Relaxed structures from a DFT study of interstitial H near the interface of amorphous SiO2 on amorphous InGaZnO4 (model 2)

They can include metastable forms and reference structures, such as a clean host or a free molecule. Learned potentials proposed many of the starting structures, and made any amorphous part.

A periodic cell (Ga20HIn20O150Si35Zn20, charge -1), relaxed in r2SCAN:
246
Lattice="11 0 0 0 11 0 0 0 26.7144" pbc="T T T"
O 3.344 8.95 0.075
In 10.941 9.005 0.055
Zn 8.99 1.133 0.175
In 8.363 5.857 0.159
O 7.228 3.957 0.537
Zn 10.661 3.514 0.62
O 6.683 7.029 0.793
O 6.74 9.632 0.925
O 9.719 10.532 0.986
Ga 2.476 10.443 1.102
Zn 5.913 0.435 1.19
Zn 2.607 7.486 1.223
O 9.652 7.772 1.261
Zn 2.311 2.533 1.699
O 3.94 6.206 1.716
O 9.503 2.384 1.787
O 1.359 9.117 1.827
O 4.158 10.757 1.756
H 5.607 1.797 2.042
O 0.989 4.052 1.992
O 1.589 0.822 2.135
O 9.063 5.318 2.123
In 8.429 9.267 2.263
Zn 10.535 0.723 2.441
Zn 10.672 6.577 2.362
In 7.873 3.421 2.594
In 5.693 6.684 2.624
O 1.462 6.792 2.95
O 3.409 3.255 3.06
In 2.831 5.217 3.22
O 7.458 7.663 3.47
Ga 4.566 10.206 3.453
O 6.758 5.098 3.643
Ga 1.625 8.552 3.648
O 8.951 10.821 3.566
Zn 4.902 2.341 3.815
In 0.075 3.588 3.795
O 3.53 8.694 3.751
O 6.377 10.236 3.792
O 6.832 2.276 3.944
Ga 8.488 5.99 3.86
Zn 1.954 0.821 4.213
O 0.191 1.622 4.265
O 9.195 4.099 4.441
O 4.431 6.21 4.448
O 10.052 6.775 4.446
O 3.889 0.605 4.465
Ga 7.409 0.65 4.57
O 0.95 9.993 4.634
O 1.549 4.618 5.1
Zn 6.89 8.68 5.127
Zn 10.151 0.048 5.154
Ga 5.756 5.082 5.322
Ga 3.722 7.687 5.474
O 4.61 3.585 5.591
O 1.784 7.739 5.561
O 8.733 1.244 5.792
O 5.046 8.987 5.969
Ga 2.814 3.57 6.1
In 0.248 6.302 6.117
O 6.655 6.698 6.142
O 8.333 9.515 6.107
O 6.224 0.875 6.342
O 2.399 1.758 6.307
In 9.032 3.21 6.4
O 7.068 4.208 6.436
In 4.303 0.071 6.492
Ga 1.118 9.444 6.476
O 0.028 10.924 6.966
O 3.973 6.683 7.068
Zn 6.135 2.665 7.229
O 9.57 5.292 7.158
Ga 7.741 5.769 7.342
O 2.728 9.838 7.26
Zn 7.895 0.377 7.39
Ga 0.904 1.461 7.412
O 10.885 2.985 7.429
Zn 5.588 7.736 7.489
O 10.89 8.288 7.471
Ga 9.072 8.805 7.58
O 2.821 4.077 7.87
O 8.039 2.283 8.168
O 1.083 6.073 8.213
Ga 2.975 5.896 8.357
O 8.218 7.381 8.379
O 4.406 0.606 8.593
Zn 10.973 4.497 8.633
O 8.403 10.086 8.815
Zn 3.338 2.474 8.852
O 5.408 3.05 8.992
O 1.658 1.418 9.104
O 7.19 5.237 9.101
O 5.438 8.715 9.066
Ga 0.674 7.792 9.241
In 3.562 9.694 9.168
O 2.582 7.751 9.588
Ga 8.604 2.71 9.829
O 4.14 5.713 9.832
Ga 8.722 6.166 9.83
Ga 5.646 4.624 9.921
Zn 9.858 10.569 10.033
O 0.503 9.552 10.06
O 9.948 1.502 10.219
O 9.505 4.383 10.171
O 10.344 7.051 10.268
In 7.059 8.944 10.295
In 5.289 1.332 10.404
Ga 0.69 1.993 10.526
O 3.7 2.625 10.844
O 1.056 3.798 10.876
O 7.353 2.164 11.118
Ga 3.688 7.079 11.129
O 3.51 10.576 11.064
O 7.894 7.123 11.196
O 6.115 10.622 11.316
O 8.745 9.74 11.544
Ga 2.767 3.908 11.658
In 1.587 10.109 11.742
O 5.893 4.737 11.764
Zn 10.602 4.691 11.912
O 5.301 7.851 11.869
O 0.92 1.093 12.105
O 2.974 5.686 12.246
In 9.674 7.948 12.255
O 2.719 8.266 12.314
In 7.663 0.414 12.426
Zn 6.913 3.389 12.682
In 6.692 6.414 12.77
In 4.421 9.642 12.751
O 10.78 6.3 12.889
Zn 1.47 7.047 13.18
O 0.307 9.071 13.31
O 2.645 3.405 13.437
O 6.2 1.826 13.501
O 8.079 4.735 13.542
O 10.351 3.468 13.62
O 8.168 7.586 13.843
O 2.446 10.507 13.809
O 8.989 0.738 13.871
In 0.975 2.111 13.877
O 5.601 10.463 14.214
In 3.484 5.089 14.256
O 5.296 6.228 14.423
Si 1.144 9.865 14.488
Si 9.181 4.1 14.579
Si 5.624 0.982 14.767
O 0.176 0.074 15.019
O 2.184 6.5 15.097
O 4.17 1.535 15.247
Si 9.535 10.996 15.162
O 8.303 3.038 15.445
Si 8.175 8.117 15.367
O 8.973 9.508 15.356
O 4.037 8.242 15.63
O 1.647 2.486 15.729
Si 5.312 7.244 15.719
O 9.856 5.02 15.759
O 6.612 8.157 15.823
O 1.445 8.919 15.759
O 6.607 1.148 16.064
Si 3.175 2.428 16.13
Si 2.53 7.771 16.058
O 3.899 3.995 16.151
O 9.198 0.801 16.516
Si 7.989 1.868 16.507
O 8.878 7.245 16.516
O 5.11 6.229 16.969
Si 9.397 5.838 17.084
Si 4.649 4.755 17.435
O 2.551 7.526 17.641
O 3.17 1.985 17.672
O 5.904 3.898 17.9
O 8.224 5.079 17.904
O 7.968 2.438 18.019
O 10.556 6.158 18.169
O 0.75 0.794 18.387
Si 7.396 3.848 18.538
O 3.604 4.858 18.636
Si 2.011 1.793 18.775
Si 2.564 7.935 19.206
O 9.868 9.78 19.231
O 1.376 3.197 19.262
Si 10.852 0.062 19.54
O 2.99 9.469 19.465
Si 10.846 6.556 19.722
O 1.109 7.557 19.776
O 2.886 1.103 19.953
O 3.621 7.052 20.031
O 7.384 3.899 20.149
Si 3.782 5.459 20.142
O 9.919 1.15 20.318
O 9.668 7.434 20.426
O 0.128 5.164 20.523
Si 2.555 10.631 20.522
Si 9.275 9.003 20.58
O 0.957 10.526 20.612
Si 1.25 3.994 20.671
O 5.259 5.255 20.679
O 7.681 9.068 20.929
O 2.656 4.729 21.031
Si 6.453 4.438 21.373
O 7.748 0.559 21.823
Si 9.372 0.605 21.757
O 0.973 2.87 21.796
O 9.809 9.996 21.801
O 3.19 10.54 21.971
O 5.768 3.206 22.161
Si 7.219 10.039 22.185
O 7.24 5.438 22.333
O 5.63 9.884 22.285
O 10.008 1.521 22.915
Si 4.393 10.611 23.027
Si 0.426 2.267 23.189
O 4.905 1.084 23.438
O 9.539 5.02 23.428
O 8.691 7.433 23.371
Si 5.273 2.646 23.583
Si 8.176 5.9 23.574
O 7.838 9.797 23.668
O 1.348 1.223 24.031
O 3.885 3.338 24.126
O 0.385 3.482 24.228
O 0.888 5.986 24.258
O 3.834 9.87 24.331
Si 8.805 8.7 24.384
Si 10.706 4.902 24.516
O 6.443 2.978 24.657
O 3.185 7.295 24.743
O 10.275 9.133 24.816
O 7.51 5.703 24.999
Si 3.93 8.62 25.344
Si 2.017 6.345 25.364
O 5.519 8.356 25.49
Si 1.184 1.257 25.666
Si 3.451 3.505 25.679
O 8.081 8.31 25.801
O 2.722 4.933 25.882
O 10.172 4.921 26.063
O 10.772 1.835 26.201
O 2.378 2.341 26.242
Si 6.405 2.929 26.297
O 1.482 10.788 26.256
O 7.062 1.445 26.602
O 4.778 3.188 26.582
O 1.251 7.098 26.572
Si 6.674 8.382 26.594

A periodic cell (Ga20HIn20O150Si35Zn20, charge -1), relaxed in r2SCAN:
246
Lattice="11 0 0 0 11 0 0 0 26.7144" pbc="T T T"
In 0.048 9.033 0.034
In 8.448 5.79 0.099
O 3.544 9.019 0.123
Zn 8.941 1.144 0.277
O 7.297 3.914 0.472
Zn 10.739 3.473 0.622
O 6.69 6.811 0.698
O 6.707 9.35 0.903
O 9.79 10.526 0.924
Ga 2.642 10.515 1.098
Zn 6.161 0.238 1.156
Zn 2.675 7.551 1.232
O 9.753 7.763 1.217
Zn 2.396 2.556 1.741
O 3.964 6.239 1.703
O 4.336 0.034 1.772
O 9.547 2.391 1.819
O 1.496 9.182 1.805
H 7.556 0.476 2.034
O 1.032 4.063 2.016
O 1.681 0.839 2.145
O 9.08 5.332 2.104
In 8.491 9.216 2.139
Zn 10.63 0.667 2.409
Zn 10.713 6.583 2.371
In 7.884 3.487 2.548
In 5.725 6.71 2.588
O 3.549 3.328 3.003
O 1.5 6.843 2.952
In 2.85 5.246 3.212
O 7.478 7.675 3.429
O 6.605 2.167 3.482
Ga 4.595 10.299 3.468
O 9.158 10.629 3.542
Ga 1.675 8.607 3.635
O 6.752 5.118 3.653
O 3.575 8.774 3.721
In 0.049 3.587 3.78
Ga 8.481 6.016 3.836
O 6.367 10.201 3.893
Ga 7.559 0.646 3.985
Zn 4.818 2.403 4.123
O 0.171 1.621 4.246
Zn 1.931 0.83 4.255
O 9.148 4.088 4.396
O 4.435 6.284 4.426
O 10.064 6.762 4.413
O 3.856 0.639 4.506
O 0.983 10.021 4.636
O 1.52 4.642 5.089
Zn 6.881 8.702 5.135
Zn 10.091 0.096 5.196
Ga 5.722 5.167 5.333
O 8.528 1.3 5.497
Ga 3.724 7.726 5.48
O 4.529 3.705 5.629
O 1.799 7.774 5.557
O 5.005 9.019 6.03
In 0.246 6.331 6.094
O 6.649 6.757 6.136
O 8.296 9.568 6.142
Ga 2.74 3.63 6.16
O 2.361 1.804 6.32
In 8.96 3.19 6.338
O 6.033 1.05 6.444
O 7.018 4.245 6.426
Ga 1.091 9.473 6.468
In 4.243 0.098 6.556
O 10.972 10.964 6.946
Zn 7.722 0.342 7.144
O 9.539 5.307 7.096
O 3.967 6.66 7.058
Zn 6.112 2.741 7.336
O 10.834 3.006 7.343
Ga 7.732 5.8 7.326
O 2.661 9.885 7.309
Ga 0.862 1.492 7.415
Zn 5.553 7.751 7.516
O 10.864 8.322 7.455
Ga 9.05 8.849 7.605
O 2.771 4.101 7.932
O 8.054 2.257 8.092
O 1.042 6.093 8.181
Ga 2.946 5.938 8.379
O 8.211 7.4 8.373
Zn 10.895 4.521 8.557
O 4.321 0.624 8.681
O 8.344 10.136 8.794
Zn 3.298 2.482 8.896
O 1.589 1.459 9.107
O 5.381 3.079 9.075
O 7.164 5.261 9.084
O 5.394 8.708 9.106
Ga 0.641 7.808 9.228
In 3.521 9.699 9.209
O 2.545 7.739 9.572
Ga 8.577 2.702 9.772
O 4.126 5.747 9.847
Ga 8.691 6.186 9.829
Ga 5.632 4.67 9.949
O 0.484 9.572 10.043
Zn 9.831 10.59 9.982
O 9.481 4.391 10.122
O 9.916 1.515 10.225
O 10.317 7.066 10.263
In 7.052 8.992 10.277
In 5.247 1.34 10.459
Ga 0.65 2.01 10.556
O 3.635 2.604 10.886
O 1.023 3.803 10.921
O 7.342 2.185 11.094
O 3.478 10.567 11.109
Ga 3.662 7.084 11.152
O 7.859 7.151 11.188
O 6.103 10.632 11.337
O 8.748 9.761 11.525
Ga 2.728 3.905 11.694
O 5.878 4.758 11.785
In 1.543 10.112 11.754
Zn 10.561 4.704 11.897
O 5.254 7.853 11.92
O 0.886 1.094 12.126
In 9.647 7.965 12.249
O 2.952 5.684 12.265
O 2.66 8.258 12.305
In 7.681 0.441 12.396
Zn 6.913 3.401 12.674
In 6.674 6.438 12.78
In 4.381 9.637 12.791
O 10.735 6.307 12.884
Zn 1.433 7.03 13.182
O 0.274 9.078 13.324
O 6.195 1.826 13.481
O 2.623 3.411 13.475
O 8.076 4.754 13.526
O 10.339 3.477 13.619
O 8.149 7.607 13.846
O 2.431 10.492 13.824
O 8.988 0.751 13.862
In 0.952 2.119 13.899
O 5.57 10.469 14.235
In 3.478 5.097 14.269
O 5.294 6.22 14.445
Si 1.123 9.861 14.5
Si 9.171 4.118 14.571
Si 5.615 0.994 14.757
O 0.165 0.078 15.028
O 2.163 6.502 15.097
Si 9.523 0.009 15.157
O 4.168 1.567 15.236
O 8.284 3.059 15.431
Si 8.163 8.132 15.372
O 8.945 9.53 15.36
O 4.022 8.241 15.62
Si 5.301 7.248 15.73
O 1.633 2.468 15.756
O 9.848 5.033 15.753
O 6.603 8.158 15.839
O 1.423 8.915 15.771
O 6.601 1.163 16.052
Si 3.166 2.431 16.137
Si 2.515 7.771 16.056
O 3.868 4.01 16.167
O 9.195 0.825 16.505
Si 7.981 1.885 16.491
O 8.89 7.267 16.512
O 5.091 6.243 16.986
Si 9.392 5.852 17.078
Si 4.636 4.764 17.44
O 2.552 7.52 17.638
O 3.189 1.975 17.677
O 5.896 3.899 17.876
O 8.205 5.101 17.884
O 7.97 2.452 18.002
O 10.549 6.149 18.172
O 0.771 0.798 18.411
Si 7.389 3.859 18.511
O 3.614 4.863 18.659
Si 2.04 1.789 18.791
Si 2.56 7.942 19.198
O 1.416 3.2 19.273
O 9.895 9.78 19.251
O 2.986 9.478 19.447
Si 10.873 0.066 19.563
Si 10.854 6.552 19.72
O 1.105 7.568 19.765
O 2.914 1.098 19.973
O 3.614 7.071 20.038
O 7.378 3.897 20.119
Si 3.801 5.483 20.154
O 9.934 1.145 20.346
O 9.678 7.427 20.431
O 0.162 5.166 20.523
Si 2.573 10.624 20.532
Si 9.301 8.999 20.596
O 0.976 10.536 20.639
Si 1.288 3.998 20.679
O 5.292 5.321 20.674
O 7.708 9.075 20.943
O 2.69 4.738 21.053
Si 6.472 4.463 21.343
Si 9.413 0.598 21.793
O 1.013 2.865 21.797
O 9.838 9.984 21.824
O 7.792 0.554 21.892
O 3.211 10.486 21.978
O 5.747 3.256 22.13
Si 7.257 10.028 22.215
O 7.325 5.428 22.281
O 5.666 9.901 22.296
O 10.067 1.516 22.941
Si 4.423 10.628 23.019
Si 0.489 2.26 23.198
O 8.793 7.392 23.341
O 4.885 1.128 23.369
O 9.622 4.971 23.402
Si 5.259 2.682 23.546
Si 8.261 5.862 23.526
O 7.861 9.729 23.692
O 1.406 1.214 24.044
O 3.887 3.372 24.127
O 0.49 3.481 24.235
O 0.923 6.013 24.268
Si 8.866 8.644 24.377
O 3.928 9.926 24.371
Si 10.779 4.887 24.506
O 6.44 2.998 24.61
O 3.175 7.379 24.741
O 10.318 9.117 24.814
O 7.584 5.641 24.94
Si 4.006 8.646 25.345
Si 2.05 6.391 25.367
O 5.565 8.219 25.388
Si 1.235 1.271 25.679
Si 3.469 3.545 25.684
O 8.137 8.178 25.774
O 2.765 4.987 25.884
O 10.256 4.891 26.057
O 10.811 1.813 26.217
Si 6.403 2.939 26.243
O 2.403 2.386 26.255
O 1.599 10.811 26.266
Si 6.697 8.167 26.514
O 6.978 1.44 26.557
O 4.8 3.225 26.585
O 1.315 7.158 26.583

A periodic cell (Ga20HIn20O150Si35Zn20, charge -1), relaxed in r2SCAN:
246
Lattice="11 0 0 0 11 0 0 0 26.7144" pbc="T T T"
O 7.003 1.442 0.112
In 8.405 5.769 0.106
O 3.493 8.977 0.148
In 10.995 9.042 0.085
Zn 9.073 1.185 0.223
O 7.298 3.926 0.515
Zn 10.855 3.499 0.631
O 6.661 6.881 0.744
O 6.792 9.48 0.879
Zn 5.909 0.195 0.97
O 9.758 10.565 0.998
Ga 2.544 10.521 1.113
Zn 2.638 7.501 1.246
O 9.699 7.841 1.301
O 9.582 2.422 1.76
O 3.888 6.113 1.755
O 1.438 9.174 1.813
O 4.257 10.935 1.768
Zn 2.608 2.535 1.97
O 1.155 4 2.026
H 4.212 2.768 2.09
O 9.074 5.35 2.104
O 1.669 0.878 2.159
In 8.452 9.264 2.277
Zn 10.632 6.635 2.436
Zn 10.59 0.75 2.453
In 7.945 3.418 2.595
In 5.673 6.624 2.6
O 1.439 6.848 2.947
In 2.737 5.242 3.287
O 6.589 2.031 3.368
O 7.406 7.636 3.437
Ga 4.578 10.212 3.459
O 8.919 10.846 3.535
O 6.748 5.051 3.636
Ga 1.634 8.605 3.644
O 3.551 8.692 3.675
O 6.383 10.188 3.735
Ga 8.458 5.99 3.846
Zn 4.705 2.418 3.873
In 0.163 3.606 3.856
O 2.8 3.246 4.012
Zn 1.917 0.864 4.302
O 0.131 1.62 4.263
Ga 7.323 0.691 4.449
O 9.195 4.078 4.388
O 3.873 0.596 4.451
O 4.407 6.189 4.454
O 9.971 6.835 4.458
O 0.922 10.026 4.619
Zn 6.889 8.684 5.107
Zn 10.061 0.082 5.153
O 1.315 4.795 5.265
Ga 5.767 5.104 5.336
Ga 3.712 7.699 5.462
O 1.793 7.8 5.539
O 8.621 1.349 5.655
O 4.73 3.554 5.668
Ga 2.776 3.531 5.938
O 5.02 9.01 5.934
In 0.194 6.38 6.143
O 6.642 6.729 6.127
O 8.322 9.562 6.088
O 6.18 0.917 6.225
O 2.378 1.704 6.333
In 9.054 3.247 6.402
O 7.127 4.248 6.405
In 4.27 0.096 6.487
Ga 1.097 9.479 6.46
O 10.962 10.942 6.945
O 3.965 6.71 7.061
Zn 6.091 2.721 7.166
O 9.567 5.32 7.181
Zn 7.842 0.409 7.296
Ga 7.743 5.81 7.332
O 2.694 9.874 7.265
Ga 0.881 1.451 7.433
O 10.856 2.971 7.471
Zn 5.57 7.767 7.477
O 10.882 8.303 7.456
Ga 9.067 8.855 7.571
O 2.817 4.046 7.738
O 8.018 2.28 8.122
Ga 2.969 5.826 8.284
O 1.1 6.097 8.265
O 8.211 7.425 8.36
O 4.415 0.63 8.571
Zn 10.982 4.516 8.636
Zn 3.327 2.489 8.789
O 8.376 10.14 8.777
O 5.408 3.076 8.958
O 5.431 8.763 9.036
O 1.655 1.409 9.109
O 7.153 5.292 9.075
In 3.551 9.733 9.168
Ga 0.685 7.806 9.253
O 2.578 7.837 9.621
Ga 8.584 2.718 9.786
O 4.081 5.704 9.8
Ga 8.705 6.189 9.812
Ga 5.617 4.647 9.893
Zn 9.832 10.595 10.008
O 9.469 4.401 10.149
O 0.47 9.572 10.053
O 9.931 1.525 10.201
O 10.326 7.071 10.254
In 7.049 8.974 10.267
In 5.278 1.368 10.385
Ga 0.674 2.006 10.513
O 3.68 2.664 10.789
O 1.033 3.82 10.835
O 7.336 2.184 11.086
Ga 3.652 7.104 11.102
O 3.494 10.615 11.063
O 7.875 7.149 11.174
O 6.099 10.647 11.292
O 8.728 9.759 11.519
Ga 2.747 3.937 11.618
O 5.87 4.756 11.735
In 1.573 10.12 11.728
O 5.275 7.864 11.834
Zn 10.577 4.709 11.884
O 0.899 1.104 12.089
O 2.951 5.707 12.225
In 9.657 7.965 12.233
O 2.708 8.288 12.33
In 7.651 0.435 12.4
Zn 6.904 3.411 12.648
In 6.667 6.434 12.739
In 4.409 9.661 12.732
O 10.764 6.315 12.868
Zn 1.452 7.062 13.174
O 0.29 9.083 13.301
O 2.629 3.416 13.397
O 6.19 1.846 13.474
O 8.073 4.753 13.505
O 10.346 3.483 13.589
O 8.989 0.758 13.837
O 8.146 7.597 13.818
O 2.428 10.533 13.8
In 0.967 2.12 13.856
In 3.466 5.091 14.233
O 5.599 10.478 14.192
O 5.28 6.227 14.405
Si 9.174 4.117 14.544
Si 1.133 9.875 14.476
Si 5.617 0.999 14.74
O 0.161 0.079 15.01
Si 9.521 0.01 15.131
O 2.174 6.502 15.086
O 4.16 1.546 15.215
Si 8.164 8.128 15.342
O 8.934 9.532 15.319
O 8.296 3.054 15.408
O 4.031 8.243 15.623
O 1.637 2.493 15.709
O 9.851 5.035 15.725
Si 5.299 7.237 15.706
O 1.442 8.925 15.744
O 6.607 8.138 15.82
O 6.597 1.173 16.039
Si 2.522 7.773 16.047
Si 3.162 2.419 16.114
O 3.875 3.99 16.143
O 9.187 0.815 16.485
Si 7.985 1.887 16.472
O 8.908 7.276 16.481
Si 9.397 5.857 17.047
O 5.085 6.223 16.955
Si 4.639 4.745 17.417
O 3.16 1.936 17.645
O 2.541 7.518 17.63
O 8.201 5.113 17.848
O 5.904 3.892 17.861
O 7.985 2.462 17.982
O 10.547 6.151 18.151
O 0.747 0.754 18.402
Si 7.4 3.87 18.489
O 3.619 4.822 18.642
Si 2.018 1.749 18.767
O 1.393 3.164 19.237
Si 2.568 7.901 19.201
O 9.879 9.741 19.26
O 2.984 9.435 19.475
Si 10.855 0.03 19.564
Si 10.846 6.521 19.709
O 1.12 7.506 19.779
O 2.899 1.064 19.947
O 3.638 7.019 20.014
O 7.401 3.927 20.097
Si 3.785 5.426 20.147
O 9.906 1.107 20.338
O 9.681 7.397 20.437
O 0.114 5.116 20.49
Si 2.562 10.599 20.534
Si 1.247 3.956 20.644
Si 9.29 8.963 20.608
O 0.963 10.51 20.64
O 5.243 5.206 20.728
O 2.639 4.709 21.021
O 7.697 9.019 20.967
Si 6.506 4.438 21.353
Si 9.379 0.569 21.788
O 0.969 2.818 21.754
O 9.82 9.959 21.832
O 7.758 0.505 21.886
O 3.207 10.491 21.981
O 5.929 3.182 22.183
Si 7.236 9.979 22.229
O 7.321 5.464 22.265
O 5.645 9.838 22.323
O 10.011 1.511 22.928
Si 4.411 10.597 23.034
Si 0.45 2.236 23.167
O 4.915 1.085 23.386
O 9.596 4.949 23.41
O 8.811 7.377 23.375
Si 8.248 5.854 23.534
Si 5.366 2.618 23.575
O 7.844 9.704 23.713
O 1.359 1.168 23.989
O 4.017 3.393 24.09
O 0.486 3.471 24.188
O 0.906 6.004 24.263
Si 8.862 8.634 24.401
O 3.888 9.912 24.387
Si 10.768 4.868 24.501
O 6.542 2.806 24.688
O 3.187 7.352 24.756
O 7.546 5.615 24.938
O 10.297 9.143 24.856
Si 2.04 6.368 25.362
O 5.566 8.297 25.443
Si 3.981 8.636 25.372
Si 1.262 1.263 25.631
Si 3.497 3.524 25.626
O 2.765 4.953 25.833
O 8.139 8.14 25.794
O 2.46 2.334 26.114
O 10.241 4.871 26.053
O 10.849 1.842 26.183
Si 6.425 2.916 26.315
O 1.564 10.799 26.252
O 4.831 3.247 26.539
O 1.297 7.125 26.582
Si 6.714 8.229 26.553

A periodic cell (Ga20HIn20O150Si35Zn20, charge -1), relaxed in r2SCAN:
246
Lattice="11 0 0 0 11 0 0 0 26.7144" pbc="T T T"
In 8.367 5.669 0.106
O 3.543 9.014 0.149
In 10.938 8.955 0.101
O 6.342 1.55 0.495
Zn 10.739 3.462 0.632
O 7.316 3.864 0.571
O 6.679 6.789 0.735
O 9.696 10.524 0.847
O 6.689 9.352 0.889
Zn 5.669 10.935 0.864
Zn 2.628 7.543 1.235
Ga 2.48 10.508 1.157
O 9.674 7.832 1.363
Zn 2.377 2.561 1.719
O 3.907 6.229 1.716
O 1.392 9.165 1.816
O 4.098 10.973 1.9
O 1.091 4.109 2.008
O 9.773 2.553 2.103
O 9.064 5.329 2.122
Zn 10.441 0.721 2.179
O 1.489 0.89 2.16
In 8.398 9.262 2.261
Zn 10.641 6.575 2.431
In 7.909 3.391 2.604
In 5.686 6.624 2.603
O 1.447 6.836 2.939
O 3.532 3.292 3.007
In 2.787 5.213 3.212
O 6.642 2.069 3.535
O 7.421 7.636 3.452
Ga 4.558 10.235 3.55
O 8.992 10.864 3.477
In 0.014 3.516 3.71
O 6.738 5.056 3.653
Ga 1.601 8.57 3.658
O 3.506 8.73 3.729
O 6.386 10.202 3.737
Ga 8.466 5.966 3.869
Zn 4.825 2.396 4.06
Zn 1.918 0.804 4.155
O 4.419 6.241 4.438
O 3.826 0.628 4.525
Ga 7.385 0.659 4.459
O 9.163 4.114 4.461
O 10.012 6.789 4.468
O 0.915 10.019 4.612
O 0.385 1.787 4.692
Zn 10.19 0.205 5.081
O 1.553 4.652 5.105
Zn 6.859 8.661 5.112
Ga 5.735 5.131 5.338
Ga 3.699 7.712 5.463
O 4.575 3.654 5.641
O 1.762 7.776 5.554
O 8.666 1.317 5.665
O 5.013 9.032 5.941
In 0.242 6.296 6.109
O 6.641 6.721 6.142
O 8.249 9.563 6.11
Ga 2.772 3.651 6.179
O 6.17 0.951 6.264
In 9.078 3.235 6.423
O 7.063 4.219 6.417
Ga 1.076 9.48 6.472
In 4.25 0.142 6.556
O 2.573 1.828 6.575
O 10.995 10.97 6.942
O 3.957 6.72 7.06
O 9.562 5.302 7.168
Zn 7.857 0.375 7.287
Zn 6.158 2.692 7.26
Ga 7.735 5.778 7.334
O 2.686 9.86 7.279
Ga 0.916 1.48 7.407
O 10.894 3.002 7.503
Zn 5.569 7.776 7.477
O 10.849 8.326 7.454
Ga 9.033 8.829 7.56
O 2.793 4.166 7.946
O 8.053 2.265 8.136
O 1.054 6.124 8.201
Ga 2.963 5.987 8.392
O 8.194 7.397 8.367
O 4.438 0.577 8.638
Zn 0.018 4.519 8.692
Zn 3.303 2.471 8.821
O 8.373 10.117 8.789
O 5.391 3.057 8.995
O 1.632 1.389 9.134
O 7.184 5.232 9.086
O 5.415 8.708 9.078
Ga 0.638 7.813 9.224
In 3.54 9.693 9.185
O 2.559 7.745 9.586
Ga 8.593 2.71 9.811
O 4.168 5.768 9.837
Ga 8.703 6.171 9.822
Ga 5.634 4.635 9.919
Zn 9.841 10.577 9.996
O 0.487 9.558 10.056
O 9.481 4.387 10.18
O 9.916 1.502 10.254
O 10.321 7.058 10.259
In 7.048 8.963 10.285
In 5.268 1.346 10.43
Ga 0.665 1.986 10.537
O 3.676 2.639 10.831
O 1.026 3.804 10.867
O 7.335 2.173 11.103
O 3.491 10.572 11.082
Ga 3.69 7.084 11.152
O 7.873 7.13 11.187
O 6.104 10.629 11.33
O 8.741 9.743 11.524
Ga 2.735 3.904 11.659
In 1.565 10.113 11.746
O 5.894 4.739 11.762
Zn 10.566 4.678 11.924
O 5.289 7.859 11.902
O 0.906 1.096 12.123
In 9.661 7.949 12.242
O 2.965 5.678 12.25
O 2.697 8.261 12.315
In 7.677 0.425 12.403
Zn 6.91 3.39 12.681
In 6.684 6.416 12.77
In 4.405 9.648 12.768
O 10.763 6.297 12.882
Zn 1.457 7.031 13.174
O 0.289 9.072 13.309
O 2.622 3.4 13.439
O 6.206 1.821 13.501
O 10.347 3.457 13.633
O 8.077 4.729 13.551
O 8.165 7.581 13.842
O 2.435 10.499 13.82
O 8.975 0.721 13.88
In 0.97 2.099 13.903
O 5.586 10.461 14.231
In 3.475 5.073 14.261
O 5.288 6.209 14.428
Si 1.131 9.853 14.491
Si 9.177 4.094 14.59
Si 5.627 0.981 14.769
O 0.167 0.065 15.029
O 2.173 6.482 15.102
O 4.174 1.543 15.245
Si 9.526 10.981 15.168
Si 8.165 8.106 15.368
O 8.972 9.491 15.371
O 8.304 3.035 15.464
O 4.024 8.229 15.624
Si 5.301 7.235 15.716
O 1.655 2.475 15.754
O 9.86 5.016 15.765
O 6.599 8.153 15.812
O 1.429 8.9 15.758
O 6.604 1.147 16.071
Si 2.519 7.757 16.058
Si 3.183 2.415 16.15
O 3.897 3.987 16.171
O 9.194 0.788 16.523
Si 7.988 1.858 16.517
O 8.848 7.225 16.524
O 5.104 6.23 16.975
Si 9.406 5.833 17.091
Si 4.665 4.75 17.44
O 2.55 7.523 17.645
O 3.196 1.949 17.689
O 5.934 3.904 17.885
O 8.268 5.058 17.944
O 7.974 2.417 18.035
O 10.579 6.181 18.156
O 0.768 0.792 18.418
Si 7.413 3.833 18.551
O 3.644 4.834 18.663
Si 2.044 1.772 18.802
Si 2.588 7.92 19.212
O 9.887 9.78 19.246
O 1.424 3.191 19.266
O 3.001 9.456 19.485
Si 10.868 0.058 19.565
Si 10.862 6.547 19.717
O 1.146 7.52 19.804
O 2.904 1.076 19.993
O 3.677 7.05 20.012
O 7.374 3.87 20.161
Si 3.809 5.458 20.158
O 9.94 1.125 20.375
O 9.685 7.427 20.421
O 0.119 5.141 20.503
Si 9.295 8.994 20.586
O 0.964 10.504 20.634
Si 2.562 10.601 20.558
Si 1.27 4.001 20.662
O 5.257 5.218 20.75
O 7.696 9.09 20.904
O 2.649 4.772 21.037
Si 6.511 4.465 21.407
Si 9.451 0.567 21.832
O 1.025 2.874 21.789
O 9.836 9.943 21.841
O 7.832 0.542 21.954
O 3.153 10.469 22.028
O 7.352 5.547 22.233
O 5.632 9.999 22.213
Si 7.23 10.027 22.182
O 5.937 3.289 22.34
O 10.163 1.461 22.962
Si 4.403 10.667 23.018
Si 0.547 2.272 23.202
O 4.795 1.186 23.355
O 9.555 4.866 23.42
O 8.933 7.339 23.435
Si 8.261 5.852 23.538
O 7.741 9.582 23.648
Si 5.285 2.684 23.679
O 1.523 1.276 24.042
O 0.522 3.505 24.232
O 3.932 3.477 24.174
O 0.779 6.089 24.246
Si 8.827 8.641 24.397
O 4.019 9.949 24.401
Si 10.731 4.869 24.507
O 3.07 7.467 24.7
O 6.355 2.791 24.881
O 7.521 5.621 24.922
O 10.198 9.306 24.887
H 8.241 1.02 25.046
Si 1.931 6.484 25.313
O 5.522 8.145 25.43
Si 3.982 8.652 25.359
Si 1.386 1.322 25.677
Si 3.454 3.722 25.703
O 2.614 5.085 25.827
O 8.118 8.138 25.792
Zn 9.272 0.616 26.051
O 10.222 4.865 26.065
O 1.703 10.848 26.233
O 10.964 1.811 26.264
O 2.511 2.449 26.273
Si 6.208 2.954 26.505
Si 6.683 8.12 26.53
O 1.234 7.228 26.564
O 4.729 3.675 26.689
